Relaxed structures: P63/mmc Li3P(0001) on F-43m InP(111)A

4 cells of Li3P(0001) on 4 of InP(111)A, with [2-1-10] along [10-1]; the film is strained by −1.4% and −1.4% in the plane and +0.1% along its normal. The learned potential PET-MAD placed the film on the substrate, for up to three pairs of terminations. DFT then relaxed up to 6 Å on each side of the interface, with the rest of the substrate held and the rest of the film rigid, and the same atoms of each slab alone.

The interface (28 In, 72 Li and 52 P atoms), relaxed in r2SCAN+rVV10:
152
Lattice="8.3241 0 0 4.162 7.2089 0 0 0 60.48" pbc="T T F"
In 2.091 1.188 7.83
P 10.403 6.006 8.909
P 4.054 2.339 9.125
P 8.445 2.329 9.117
P 6.247 6.134 9.129
In 6.249 3.601 9.641
In 10.407 3.769 10.052
In 8.472 7.128 10.056
In 12.339 7.119 10.052
P 6.243 3.603 12.336
P 2.084 3.61 12.582
P 4.159 7.205 12.58
P 8.328 7.207 12.582
In 2.081 1.202 13.35
In 6.243 1.202 13.35
In 4.162 4.806 13.35
In 8.324 4.806 13.35
P 2.081 1.202 15.898
P 6.243 1.202 15.898
P 4.162 4.806 15.898
P 8.324 4.806 15.898
In 4.162 2.403 16.748
In 8.324 2.403 16.748
In 6.243 6.007 16.748
In 10.405 6.007 16.748
P 4.162 2.403 19.297
P 8.324 2.403 19.297
P 6.243 6.007 19.297
P 10.405 6.007 19.297
In 0 0 20.146
In 4.162 0 20.146
In 2.081 3.604 20.146
In 6.243 3.604 20.146
P 0 0 22.695
P 4.162 0 22.695
P 2.081 3.604 22.695
P 6.243 3.604 22.695
In 2.081 1.202 23.545
In 6.243 1.202 23.545
In 4.162 4.806 23.545
In 8.324 4.806 23.545
P 2.068 1.196 26.089
P 6.25 1.199 26.088
P 4.162 4.816 26.088
P 8.326 4.809 26.1
In 4.157 2.402 26.871
In 8.319 2.406 26.955
In 6.241 6.005 26.956
In 10.406 6.01 26.959
P 4.149 2.399 29.444
P 8.315 2.283 29.493
P 6.13 6.065 29.494
P 10.532 6.084 29.495
In 6.286 3.632 30.199
In 10.341 3.645 30.198
In 8.324 7.138 30.198
Li 1.347 0.782 30.953
Li 6.967 0.789 30.969
Li 4.162 5.638 30.974
Li 8.31 4.801 31.752
Li 4.151 2.401 32.267
Li 8.315 2.368 32.78
P 6.266 3.623 32.821
P 10.369 3.624 32.82
Li 6.204 6.025 32.775
Li 10.427 6.026 32.755
P 8.319 7.175 32.82
P 8.319 0.002 32.894
Li 2.105 1.22 33.85
Li 6.207 1.216 33.853
Li 4.152 4.776 33.855
Li 8.322 4.812 34.098
Li 8.318 0.003 35.307
Li 4.155 0.057 35.322
Li 2.121 3.578 35.322
Li 6.189 3.579 35.322
P 2.08 1.207 36.513
P 6.227 1.207 36.514
Li 8.318 2.402 36.508
P 4.153 4.799 36.514
P 8.315 4.807 36.545
Li 6.233 6.013 36.506
Li 10.403 6.013 36.505
Li 4.156 2.406 36.579
Li 4.154 0.002 37.783
Li 8.316 0.002 37.783
Li 6.235 3.607 37.783
Li 10.397 3.607 37.783
Li 2.073 1.204 39.052
Li 6.235 1.204 39.052
Li 4.154 4.808 39.052
Li 8.316 4.808 39.052
P 4.154 0.002 40.303
P 8.316 0.002 40.303
Li 4.154 2.405 40.303
Li 8.316 2.405 40.303
P 6.235 3.607 40.303
P 10.397 3.607 40.303
Li 6.235 6.01 40.303
Li 10.397 6.01 40.303
Li 2.073 1.204 41.553
Li 6.235 1.204 41.553
Li 4.154 4.808 41.553
Li 8.316 4.808 41.553
Li 4.154 0.002 42.822
Li 8.316 0.002 42.822
Li 6.235 3.607 42.822
Li 10.397 3.607 42.822
P 2.073 1.204 44.073
P 6.235 1.204 44.073
Li 4.154 2.405 44.072
Li 8.316 2.405 44.072
P 4.154 4.808 44.073
P 8.316 4.808 44.073
Li 6.235 6.01 44.072
Li 10.397 6.01 44.072
Li 4.154 0.002 45.323
Li 8.316 0.002 45.323
Li 6.235 3.607 45.323
Li 10.397 3.607 45.323
Li 2.073 1.204 46.592
Li 6.235 1.204 46.592
Li 4.154 4.808 46.592
Li 8.316 4.808 46.592
P 4.154 0.002 47.843
P 8.316 0.002 47.843
Li 4.154 2.405 47.843
Li 8.316 2.405 47.843
P 6.235 3.607 47.843
P 10.397 3.607 47.843
Li 6.235 6.01 47.843
Li 10.397 6.01 47.843
Li 2.072 1.204 49.074
Li 6.234 1.204 49.074
Li 4.153 4.808 49.074
Li 8.315 4.808 49.074
Li 4.154 0.002 50.321
Li 8.316 0.002 50.321
Li 6.235 3.606 50.321
Li 10.397 3.606 50.321
Li 4.154 2.405 51.484
Li 8.316 2.405 51.484
Li 6.235 6.01 51.484
Li 10.397 6.01 51.484
P 2.073 1.204 51.599
P 6.235 1.204 51.599
P 4.154 4.808 51.599
P 8.316 4.808 51.599
Li 4.155 0.003 52.739
Li 8.318 0.003 52.739
Li 6.237 3.608 52.739
Li 10.399 3.608 52.739

The strained slab of P63/mmc Li3P(0001) alone (72 Li and 24 P atoms), relaxed in r2SCAN+rVV10:
96
Lattice="8.3241 0 0 4.162 7.2089 0 0 0 34.56" pbc="T T F"
Li 2.065 1.199 6.705
Li 6.23 1.199 6.705
Li 4.147 4.805 6.705
Li 8.31 4.803 6.705
P 4.149 -0.001 7.831
P 6.23 3.603 7.831
P 10.392 3.603 7.831
P 12.473 7.208 7.83
Li 4.145 2.4 7.926
Li 8.307 2.399 7.931
Li 6.226 6.004 7.929
Li 10.389 6.004 7.931
Li 2.069 1.201 9.129
Li 6.226 1.201 9.129
Li 4.148 4.803 9.129
Li 8.309 4.805 9.129
Li 8.31 0 10.374
Li 6.23 3.604 10.376
Li 10.39 3.605 10.376
Li 8.31 7.207 10.376
P 2.064 1.201 11.627
P 6.227 1.201 11.627
Li 4.149 2.405 11.624
Li 8.311 2.404 11.628
P 4.146 4.805 11.627
P 8.308 4.805 11.627
Li 6.23 6.009 11.628
Li 10.393 6.009 11.628
Li 4.147 0.001 12.863
Li 8.309 0.001 12.863
Li 6.228 3.605 12.863
Li 10.39 3.605 12.863
Li 2.066 1.202 14.132
Li 6.228 1.202 14.132
Li 4.147 4.807 14.132
Li 8.309 4.807 14.132
P 4.147 0.001 15.383
P 8.309 0.001 15.383
Li 4.147 2.404 15.383
Li 8.309 2.404 15.383
P 6.228 3.605 15.383
P 10.39 3.605 15.383
Li 6.228 6.008 15.383
Li 10.39 6.008 15.383
Li 2.066 1.202 16.633
Li 6.228 1.202 16.633
Li 4.147 4.807 16.633
Li 8.309 4.807 16.633
Li 4.147 0.001 17.902
Li 8.309 0.001 17.902
Li 6.228 3.605 17.902
Li 10.39 3.605 17.902
P 2.066 1.202 19.153
P 6.228 1.202 19.153
Li 4.147 2.404 19.153
Li 8.309 2.404 19.153
P 4.147 4.807 19.153
P 8.309 4.807 19.153
Li 6.228 6.008 19.153
Li 10.39 6.008 19.153
Li 4.147 0.001 20.403
Li 8.309 0.001 20.403
Li 6.228 3.605 20.403
Li 10.39 3.605 20.403
Li 2.066 1.202 21.672
Li 6.228 1.202 21.672
Li 4.147 4.807 21.672
Li 8.309 4.807 21.672
P 4.147 0.001 22.923
P 8.309 0.001 22.923
Li 4.147 2.404 22.923
Li 8.309 2.404 22.923
P 6.228 3.605 22.923
P 10.39 3.605 22.923
Li 6.228 6.008 22.923
Li 10.39 6.008 22.923
Li 2.065 1.202 24.154
Li 6.227 1.202 24.154
Li 4.146 4.807 24.154
Li 8.308 4.807 24.154
Li 4.146 0.001 25.401
Li 8.309 0.001 25.401
Li 6.228 3.605 25.401
Li 10.39 3.605 25.401
Li 4.147 2.404 26.564
Li 8.309 2.404 26.564
Li 6.228 6.008 26.564
Li 10.39 6.008 26.564
P 2.066 1.202 26.68
P 6.228 1.202 26.68
P 4.146 4.807 26.68
P 8.309 4.807 26.68
Li 4.148 0.002 27.819
Li 8.31 0.002 27.819
Li 6.229 3.607 27.819
Li 10.391 3.607 27.819

The interface (28 In, 72 Li and 52 P atoms), relaxed in r2SCAN+rVV10:
152
Lattice="8.3241 0 0 4.162 7.2089 0 0 0 60.48" pbc="T T F"
P 4.209 2.432 7.911
P 8.28 2.431 7.907
P 6.242 5.951 7.907
In 0.385 0.223 9.008
In 3.786 0.215 9.001
In 2.081 3.165 9.007
In 6.245 3.604 8.983
P 6.245 3.603 11.545
P 10.407 3.626 11.518
P 8.344 7.197 11.517
P 12.468 7.197 11.518
In 2.082 1.201 12.383
In 6.243 1.217 12.368
In 4.178 4.798 12.368
In 8.311 4.798 12.368
P 2.081 1.202 14.924
P 6.243 1.202 14.924
P 4.162 4.806 14.924
P 8.324 4.806 14.924
In 4.162 2.403 15.773
In 8.324 2.403 15.773
In 6.243 6.007 15.773
In 10.405 6.007 15.773
P 4.162 2.403 18.322
P 8.324 2.403 18.322
P 6.243 6.007 18.322
P 10.405 6.007 18.322
In 0 0 19.172
In 4.162 0 19.172
In 2.081 3.604 19.172
In 6.243 3.604 19.172
P 0 0 21.72
P 4.162 0 21.72
P 2.081 3.604 21.72
P 6.243 3.604 21.72
In 2.081 1.202 22.57
In 6.243 1.202 22.57
In 4.162 4.806 22.57
In 8.324 4.806 22.57
P 2.081 1.202 25.119
P 6.243 1.202 25.119
P 4.162 4.806 25.119
P 8.324 4.806 25.119
In 8.345 2.413 25.909
In 6.258 6.018 25.923
In 4.147 2.394 26.017
In 10.384 5.992 25.953
P 8.341 2.518 28.433
P 6.192 6.054 28.434
P 10.248 5.932 28.549
P 4.247 2.409 28.619
In 8.191 0.076 28.947
In 4.045 0.008 29.52
In 2.137 3.517 29.519
In 6.336 3.713 29.558
Li 10.599 6.002 31.253
Li 8.238 2.34 31.377
Li 4.559 2.475 31.408
P 4.699 6.906 31.36
Li 6.605 5.491 31.5
P 2.233 3.536 32.283
P 8.511 7.114 32.288
Li 2.17 1.052 32.461
Li 4.326 4.851 32.569
Li 8.48 4.677 32.75
Li 6.305 1.16 32.93
P 6.335 3.545 33.232
P 8.331 0.019 33.449
Li 4.217 2.496 34.01
Li 10.544 5.873 34.048
Li 8.242 2.325 34.259
Li 6.111 5.808 34.253
Li 8.305 7.118 35.451
Li 2.071 3.46 35.551
Li 6.267 3.498 35.615
Li 4.228 7.106 35.705
Li 6.25 1.092 36.626
Li 4.175 4.691 36.642
P 4.146 2.283 36.669
P 10.394 5.881 36.672
Li 2.091 1.086 36.774
P 8.348 2.302 36.812
Li 8.321 4.697 36.757
P 6.266 5.904 36.808
Li 2.088 3.494 38.023
Li 6.25 3.494 38.023
Li 4.169 7.098 38.023
Li 8.331 7.098 38.023
Li 4.169 2.292 39.293
Li 8.331 2.292 39.293
Li 6.25 5.897 39.293
Li 10.412 5.897 39.293
Li 2.088 1.091 40.543
Li 6.25 1.091 40.543
P 2.088 3.494 40.543
P 6.25 3.494 40.543
Li 4.169 4.695 40.543
Li 8.331 4.695 40.543
P 4.169 7.098 40.543
P 8.331 7.098 40.543
Li 4.169 2.292 41.793
Li 8.331 2.292 41.793
Li 6.25 5.897 41.793
Li 10.412 5.897 41.793
Li 2.088 3.494 43.063
Li 6.25 3.494 43.063
Li 4.169 7.098 43.063
Li 8.331 7.098 43.063
Li 2.088 1.091 44.313
Li 6.25 1.091 44.313
P 4.169 2.292 44.313
P 8.331 2.292 44.313
Li 4.169 4.695 44.313
Li 8.331 4.695 44.313
P 6.25 5.897 44.313
P 10.412 5.897 44.313
Li 2.088 3.494 45.563
Li 6.25 3.494 45.563
Li 4.169 7.098 45.563
Li 8.331 7.098 45.563
Li 4.169 2.292 46.833
Li 8.331 2.292 46.833
Li 6.25 5.897 46.833
Li 10.412 5.897 46.833
Li 2.088 1.091 48.083
Li 6.25 1.091 48.083
P 2.088 3.494 48.083
P 6.25 3.494 48.083
Li 4.169 4.695 48.083
Li 8.331 4.695 48.083
P 4.169 7.098 48.083
P 8.331 7.098 48.083
Li 4.168 2.292 49.314
Li 8.33 2.292 49.314
Li 6.249 5.897 49.314
Li 10.411 5.897 49.314
Li 2.087 3.494 50.562
Li 6.249 3.494 50.562
Li 4.168 7.099 50.562
Li 8.33 7.099 50.562
Li 2.088 1.091 51.724
Li 6.25 1.091 51.724
Li 4.169 4.696 51.724
Li 8.331 4.696 51.724
P 4.168 2.292 51.84
P 8.33 2.292 51.84
P 6.249 5.897 51.84
P 10.411 5.897 51.84
Li 2.089 3.493 52.98
Li 6.251 3.493 52.98
Li 4.17 7.097 52.98
Li 8.332 7.097 52.98
